Relaxed structures from a DFT study of CH3CH2CH adsorbed on Si-terminated PtSi(011) (axes b < a < c)

They can include metastable forms and reference structures, such as a clean host or a free molecule. Learned potentials proposed many of the starting structures, and made any amorphous part.

A slab (C3H6Pt48Si48), relaxed in rev-vdW-DF2 with the first 48 atoms held:
105
Lattice="13.2958 0 0 -5.9615 11.8844 0 0 0 25" pbc="T T F"
Si 6.135 1.099 6
Si 12.101 1.52 6
Si 1.321 4.07 6
Si 7.286 4.491 6
Si -3.494 7.041 6
Si 2.472 7.462 6
Si 4.988 10.012 6
Si -2.342 10.433 6
Pt 3.877 0.831 6.859
Pt 8.06 2.352 6.859
Pt -0.938 3.802 6.859
Pt 3.245 5.323 6.859
Pt 7.544 6.773 6.859
Pt -1.569 8.294 6.859
Pt 2.729 9.744 6.859
Pt 6.912 11.265 6.859
Pt 10.164 0.376 7.21
Pt 1.167 1.826 7.21
Pt 5.35 3.347 7.21
Pt 9.648 4.797 7.21
Pt 0.535 6.318 7.21
Pt 4.834 7.768 7.21
Pt -4.279 9.289 7.21
Pt 0.019 10.739 7.21
Si 7.906 0.108 8.069
Si 10.422 2.658 8.069
Si 3.091 3.079 8.069
Si 5.607 5.629 8.069
Si -1.723 6.051 8.069
Si 0.793 8.601 8.069
Si 6.758 9.022 8.069
Si -4.021 11.572 8.069
Si 4.608 0.151 9.099
Si 7.124 2.701 9.099
Si -0.206 3.122 9.099
Si 2.31 5.672 9.099
Si 8.275 6.093 9.099
Si -2.505 8.643 9.099
Si 3.461 9.065 9.099
Si 5.977 11.615 9.099
Pt 0.567 0.984 9.958
Pt 4.866 2.433 9.958
Pt 9.049 3.955 9.958
Pt 0.051 5.405 9.958
Pt 4.234 6.926 9.958
Pt 8.533 8.376 9.958
Pt -0.58 9.897 9.958
Pt 3.719 11.347 9.958
Pt 2.149 3.428 10.236
Pt -3.242 10.926 10.223
Pt 6.951 0.469 10.268
Pt 11.177 1.964 10.257
Pt 6.359 4.938 10.272
Pt -2.683 6.398 10.263
Pt 1.549 7.915 10.268
Pt 5.797 9.371 10.271
Si 7.738 10.632 11.03
Si 8.944 1.642 11.115
Si -1.971 4.254 11.112
Si 4.12 4.607 11.118
Si -0.683 7.579 11.109
Si 1.702 10.214 11.129
Si 2.82 1.299 11.217
Si 6.5 7.228 11.159
Si 5.438 1.578 12.336
Si 8.01 4.173 12.296
Si 0.711 4.658 12.278
Si 3.275 7.182 12.299
Si 9.203 7.448 12.27
Si -1.568 10.128 12.258
Si 4.391 10.532 12.286
Si -0.367 1.204 12.413
Pt -3.917 9.763 12.666
Pt 10.534 0.973 13.014
Pt 1.528 2.538 12.981
Pt 5.687 3.901 13.049
Pt 10.012 5.332 13.07
Pt 0.94 6.929 13.069
Pt 5.243 8.347 13.129
Pt 0.372 11.32 13.052
Pt 7.8 1.871 13.184
Pt -1.249 3.395 13.195
Pt 3.051 4.926 13.218
Pt -1.776 7.79 13.185
Pt 2.448 9.34 13.209
Pt 6.694 10.826 13.158
Pt 7.255 6.362 13.281
Pt 3.419 0.379 13.35
Si 3.691 2.688 14.113
Si 7.552 8.757 14.14
Si 9.759 3.084 14.162
Si -0.974 5.659 14.164
Si 4.974 6.106 14.189
Si 0.146 9.072 14.159
Si 2.67 11.628 14.153
Si -4.53 11.073 14.553
H -3.068 8.406 15.592
C 8.379 9.521 15.724
C -3.745 8.793 16.377
H 7.606 9.781 16.468
H -2.494 10.528 16.793
H 9.17 7.907 16.916
C -2.95 9.682 17.334
H -2.14 9.116 17.816
H -3.595 10.096 18.123

A slab (C3H6Pt48Si48), relaxed in rev-vdW-DF2 with the first 48 atoms held:
105
Lattice="13.2958 0 0 -5.9615 11.8844 0 0 0 25" pbc="T T F"
Si 6.135 1.099 6
Si 12.101 1.52 6
Si 1.321 4.07 6
Si 7.286 4.491 6
Si -3.494 7.041 6
Si 2.472 7.462 6
Si 4.988 10.012 6
Si -2.342 10.433 6
Pt 3.877 0.831 6.859
Pt 8.06 2.352 6.859
Pt -0.938 3.802 6.859
Pt 3.245 5.323 6.859
Pt 7.544 6.773 6.859
Pt -1.569 8.294 6.859
Pt 2.729 9.744 6.859
Pt 6.912 11.265 6.859
Pt 10.164 0.376 7.21
Pt 1.167 1.826 7.21
Pt 5.35 3.347 7.21
Pt 9.648 4.797 7.21
Pt 0.535 6.318 7.21
Pt 4.834 7.768 7.21
Pt -4.279 9.289 7.21
Pt 0.019 10.739 7.21
Si 7.906 0.108 8.069
Si 10.422 2.658 8.069
Si 3.091 3.079 8.069
Si 5.607 5.629 8.069
Si -1.723 6.051 8.069
Si 0.793 8.601 8.069
Si 6.758 9.022 8.069
Si -4.021 11.572 8.069
Si 4.608 0.151 9.099
Si 7.124 2.701 9.099
Si -0.206 3.122 9.099
Si 2.31 5.672 9.099
Si 8.275 6.093 9.099
Si -2.505 8.643 9.099
Si 3.461 9.065 9.099
Si 5.977 11.615 9.099
Pt 0.567 0.984 9.958
Pt 4.866 2.433 9.958
Pt 9.049 3.955 9.958
Pt 0.051 5.405 9.958
Pt 4.234 6.926 9.958
Pt 8.533 8.376 9.958
Pt -0.58 9.897 9.958
Pt 3.719 11.347 9.958
Pt 6.95 0.47 10.255
Pt 11.169 1.971 10.261
Pt 2.139 3.444 10.252
Pt 6.363 4.939 10.262
Pt -2.673 6.411 10.262
Pt 1.548 7.911 10.275
Pt 5.804 9.387 10.264
Pt -3.269 10.881 10.264
Si 2.854 1.298 11.111
Si 8.935 1.641 11.122
Si 4.129 4.612 11.115
Si 6.509 7.244 11.113
Si -0.692 7.593 11.114
Si 1.696 10.216 11.125
Si 7.794 10.556 11.115
Si -1.949 4.26 11.159
Si -0.438 1.224 12.306
Si 5.543 1.654 12.291
Si 8.048 4.204 12.288
Si 0.707 4.597 12.282
Si 3.221 7.165 12.286
Si 9.201 7.588 12.271
Si -1.565 10.153 12.277
Si 4.381 10.553 12.286
Pt 10.534 0.972 13.043
Pt 1.572 2.409 13
Pt 5.718 3.967 13.04
Pt 10.035 5.414 13.029
Pt 5.205 8.367 13.04
Pt -3.896 9.887 13.038
Pt 0.41 11.355 13.046
Pt 0.879 6.902 13.068
Pt 3.593 0.423 13.194
Pt 7.84 1.913 13.206
Pt 3.016 4.877 13.195
Pt 7.244 6.379 13.19
Pt -1.789 7.897 13.214
Pt 2.421 9.326 13.201
Pt 6.688 10.803 13.194
Pt -1.208 3.366 13.292
Si 1.308 0.151 14.13
Si 9.779 3.166 14.142
Si -1.036 5.761 14.113
Si 3.826 2.72 14.157
Si 4.96 6.12 14.158
Si 7.485 8.66 14.163
Si 0.15 9.113 14.17
Si 2.67 11.628 14.163
C -0.845 4.504 15.416
H 1.287 4.264 15.596
H -1.784 4.32 15.959
H 0.217 2.003 16.101
C 0.381 4.17 16.216
C 0.314 2.788 16.867
H 0.479 4.939 17.009
H 1.22 2.583 17.455
H -0.556 2.709 17.537

A slab (C3H6Pt48Si48), relaxed in rev-vdW-DF2 with the first 48 atoms held:
105
Lattice="13.2958 0 0 -5.9615 11.8844 0 0 0 25" pbc="T T F"
Si 6.135 1.099 6
Si 12.101 1.52 6
Si 1.321 4.07 6
Si 7.286 4.491 6
Si -3.494 7.041 6
Si 2.472 7.462 6
Si 4.988 10.012 6
Si -2.342 10.433 6
Pt 3.877 0.831 6.859
Pt 8.06 2.352 6.859
Pt -0.938 3.802 6.859
Pt 3.245 5.323 6.859
Pt 7.544 6.773 6.859
Pt -1.569 8.294 6.859
Pt 2.729 9.744 6.859
Pt 6.912 11.265 6.859
Pt 10.164 0.376 7.21
Pt 1.167 1.826 7.21
Pt 5.35 3.347 7.21
Pt 9.648 4.797 7.21
Pt 0.535 6.318 7.21
Pt 4.834 7.768 7.21
Pt -4.279 9.289 7.21
Pt 0.019 10.739 7.21
Si 7.906 0.108 8.069
Si 10.422 2.658 8.069
Si 3.091 3.079 8.069
Si 5.607 5.629 8.069
Si -1.723 6.051 8.069
Si 0.793 8.601 8.069
Si 6.758 9.022 8.069
Si -4.021 11.572 8.069
Si 4.608 0.151 9.099
Si 7.124 2.701 9.099
Si -0.206 3.122 9.099
Si 2.31 5.672 9.099
Si 8.275 6.093 9.099
Si -2.505 8.643 9.099
Si 3.461 9.065 9.099
Si 5.977 11.615 9.099
Pt 0.567 0.984 9.958
Pt 4.866 2.433 9.958
Pt 9.049 3.955 9.958
Pt 0.051 5.405 9.958
Pt 4.234 6.926 9.958
Pt 8.533 8.376 9.958
Pt -0.58 9.897 9.958
Pt 3.719 11.347 9.958
Pt 6.95 0.469 10.254
Pt 11.17 1.974 10.264
Pt 2.14 3.442 10.256
Pt 6.363 4.939 10.263
Pt -2.675 6.413 10.273
Pt 1.545 7.911 10.271
Pt 5.806 9.387 10.265
Pt -3.267 10.881 10.266
Si 2.853 1.298 11.119
Si 8.935 1.639 11.118
Si 4.129 4.611 11.119
Si 6.509 7.244 11.116
Si -0.693 7.592 11.123
Si 1.698 10.216 11.123
Si 7.799 10.553 11.12
Si -1.952 4.266 11.151
Si -0.425 1.213 12.304
Si 5.54 1.654 12.294
Si 8.049 4.209 12.285
Si 0.716 4.598 12.264
Si 3.223 7.164 12.286
Si 9.21 7.585 12.273
Si -1.568 10.149 12.281
Si 4.386 10.552 12.288
Pt 10.54 0.972 13.041
Pt 1.576 2.412 13.015
Pt 5.719 3.966 13.041
Pt 5.209 8.364 13.043
Pt -3.893 9.884 13.047
Pt 0.411 11.353 13.042
Pt 10.044 5.412 13.057
Pt 0.88 6.901 13.058
Pt 3.593 0.421 13.2
Pt 7.841 1.911 13.203
Pt 3.017 4.879 13.201
Pt 7.25 6.379 13.193
Pt -1.782 7.892 13.235
Pt 2.424 9.325 13.198
Pt 6.693 10.8 13.198
Pt -1.193 3.354 13.271
Si 9.78 3.159 14.108
Si -1.031 5.75 14.131
Si 1.308 0.157 14.153
Si 3.822 2.723 14.166
Si 4.962 6.119 14.155
Si 7.491 8.66 14.167
Si 0.158 9.114 14.171
Si 2.671 11.627 14.167
C -0.621 4.4 15.304
H 0.464 4.249 15.403
H 11.824 1.834 16.173
H 10.828 4.154 16.397
C -1.384 3.982 16.533
C -1.125 2.532 16.95
H -0.048 2.356 17.1
H -1.073 4.653 17.357
H 11.651 2.295 17.888

A slab (C3H6Pt48Si48), relaxed in rev-vdW-DF2 with the first 48 atoms held:
105
Lattice="13.2958 0 0 -5.9615 11.8844 0 0 0 25" pbc="T T F"
Si 6.135 1.099 6
Si 12.101 1.52 6
Si 1.321 4.07 6
Si 7.286 4.491 6
Si -3.494 7.041 6
Si 2.472 7.462 6
Si 4.988 10.012 6
Si -2.342 10.433 6
Pt 3.877 0.831 6.859
Pt 8.06 2.352 6.859
Pt -0.938 3.802 6.859
Pt 3.245 5.323 6.859
Pt 7.544 6.773 6.859
Pt -1.569 8.294 6.859
Pt 2.729 9.744 6.859
Pt 6.912 11.265 6.859
Pt 10.164 0.376 7.21
Pt 1.167 1.826 7.21
Pt 5.35 3.347 7.21
Pt 9.648 4.797 7.21
Pt 0.535 6.318 7.21
Pt 4.834 7.768 7.21
Pt -4.279 9.289 7.21
Pt 0.019 10.739 7.21
Si 7.906 0.108 8.069
Si 10.422 2.658 8.069
Si 3.091 3.079 8.069
Si 5.607 5.629 8.069
Si -1.723 6.051 8.069
Si 0.793 8.601 8.069
Si 6.758 9.022 8.069
Si -4.021 11.572 8.069
Si 4.608 0.151 9.099
Si 7.124 2.701 9.099
Si -0.206 3.122 9.099
Si 2.31 5.672 9.099
Si 8.275 6.093 9.099
Si -2.505 8.643 9.099
Si 3.461 9.065 9.099
Si 5.977 11.615 9.099
Pt 0.567 0.984 9.958
Pt 4.866 2.433 9.958
Pt 9.049 3.955 9.958
Pt 0.051 5.405 9.958
Pt 4.234 6.926 9.958
Pt 8.533 8.376 9.958
Pt -0.58 9.897 9.958
Pt 3.719 11.347 9.958
Pt 6.964 0.457 10.235
Pt 1.572 7.954 10.224
Pt 11.173 1.966 10.271
Pt 2.132 3.427 10.263
Pt 6.363 4.944 10.268
Pt -2.685 6.401 10.271
Pt 5.804 9.383 10.267
Pt -3.266 10.877 10.257
Si -0.743 7.661 11.031
Si 2.843 1.283 11.112
Si 8.934 1.636 11.118
Si 4.132 4.608 11.109
Si 6.517 7.243 11.129
Si 7.797 10.555 11.116
Si -1.982 4.258 11.156
Si 1.672 10.212 11.218
Si -0.472 1.2 12.295
Si 5.524 1.688 12.279
Si 8.09 4.211 12.299
Si 0.723 4.479 12.27
Si 3.246 7.157 12.258
Si 9.207 7.562 12.285
Si 4.291 10.49 12.337
Si -1.514 10.119 12.414
Pt 0.896 6.795 12.67
Pt 10.501 0.929 13.048
Pt -3.908 9.886 13.015
Pt 0.381 11.453 12.979
Pt 1.53 2.362 13.069
Pt 5.755 3.959 13.069
Pt 10.059 5.376 13.129
Pt 5.187 8.347 13.051
Pt 3.564 0.424 13.196
Pt 7.865 1.955 13.217
Pt 3.037 4.819 13.184
Pt 7.265 6.369 13.208
Pt -1.787 7.856 13.158
Pt 6.653 10.783 13.184
Pt -1.228 3.389 13.275
Pt 2.272 9.294 13.351
Si -0.93 5.784 14.135
Si 2.543 11.603 14.112
Si 1.277 0.114 14.163
Si 3.837 2.689 14.167
Si 9.788 3.135 14.19
Si 4.962 6.1 14.155
Si 7.486 8.657 14.153
Si 0.28 8.101 14.562
H 1.852 5.652 15.655
C -0.115 6.549 15.728
H 0.267 3.784 16.223
C 1.045 5.815 16.394
H -0.906 6.791 16.461
C 0.634 4.473 17.002
H 1.476 6.463 17.178
H 1.487 3.99 17.502
H -0.171 4.601 17.743

A slab (C3H6Pt48Si48), relaxed in rev-vdW-DF2 with the first 48 atoms held:
105
Lattice="13.2958 0 0 -5.9615 11.8844 0 0 0 25" pbc="T T F"
Si 6.135 1.099 6
Si 12.101 1.52 6
Si 1.321 4.07 6
Si 7.286 4.491 6
Si -3.494 7.041 6
Si 2.472 7.462 6
Si 4.988 10.012 6
Si -2.342 10.433 6
Pt 3.877 0.831 6.859
Pt 8.06 2.352 6.859
Pt -0.938 3.802 6.859
Pt 3.245 5.323 6.859
Pt 7.544 6.773 6.859
Pt -1.569 8.294 6.859
Pt 2.729 9.744 6.859
Pt 6.912 11.265 6.859
Pt 10.164 0.376 7.21
Pt 1.167 1.826 7.21
Pt 5.35 3.347 7.21
Pt 9.648 4.797 7.21
Pt 0.535 6.318 7.21
Pt 4.834 7.768 7.21
Pt -4.279 9.289 7.21
Pt 0.019 10.739 7.21
Si 7.906 0.108 8.069
Si 10.422 2.658 8.069
Si 3.091 3.079 8.069
Si 5.607 5.629 8.069
Si -1.723 6.051 8.069
Si 0.793 8.601 8.069
Si 6.758 9.022 8.069
Si -4.021 11.572 8.069
Si 4.608 0.151 9.099
Si 7.124 2.701 9.099
Si -0.206 3.122 9.099
Si 2.31 5.672 9.099
Si 8.275 6.093 9.099
Si -2.505 8.643 9.099
Si 3.461 9.065 9.099
Si 5.977 11.615 9.099
Pt 0.567 0.984 9.958
Pt 4.866 2.433 9.958
Pt 9.049 3.955 9.958
Pt 0.051 5.405 9.958
Pt 4.234 6.926 9.958
Pt 8.533 8.376 9.958
Pt -0.58 9.897 9.958
Pt 3.719 11.347 9.958
Pt 11.201 2.009 10.226
Pt -2.665 6.4 10.236
Pt 6.943 0.459 10.271
Pt 2.137 3.44 10.267
Pt 6.363 4.936 10.257
Pt 1.545 7.909 10.271
Pt 5.799 9.369 10.264
Pt -3.265 10.886 10.267
Si 8.888 1.716 11.029
Si 2.849 1.3 11.13
Si 4.129 4.613 11.115
Si 6.511 7.226 11.112
Si -0.695 7.578 11.119
Si 7.8 10.55 11.108
Si -1.996 4.271 11.216
Si 1.684 10.2 11.156
Si -0.422 1.216 12.258
Si 5.535 1.618 12.287
Si 0.623 4.548 12.336
Si 3.196 7.142 12.294
Si 9.192 7.63 12.279
Si -1.538 10.155 12.301
Si 4.392 10.42 12.268
Si 8.114 4.179 12.413
Pt 10.524 0.852 12.679
Pt 5.719 3.945 13.013
Pt 10.009 5.512 12.981
Pt 0.872 6.872 13.048
Pt 7.837 1.917 13.148
Pt 1.518 2.405 13.052
Pt 5.197 8.304 13.071
Pt -3.873 9.901 13.067
Pt 0.433 11.319 13.133
Pt 3.594 0.428 13.211
Pt 2.985 4.841 13.184
Pt 7.232 6.368 13.196
Pt -1.763 7.898 13.218
Pt 6.705 10.76 13.183
Pt -1.394 3.354 13.347
Pt 2.439 9.329 13.272
Si -1.124 5.661 14.112
Si 2.747 11.722 14.125
Si 1.285 0.156 14.155
Si 3.817 2.715 14.155
Si 4.944 6.055 14.162
Si 7.505 8.635 14.165
Si 0.161 9.078 14.189
Si 9.907 2.162 14.559
C 9.462 0.621 15.728
H 10.381 0.101 16.056
H 7.576 1.318 16.526
C 8.515 0.871 16.898
H 2.277 11.787 17.353
H 9.367 2.771 17.542
C 9.137 1.777 17.961
H 10.078 1.353 18.344
H 8.455 1.919 18.812
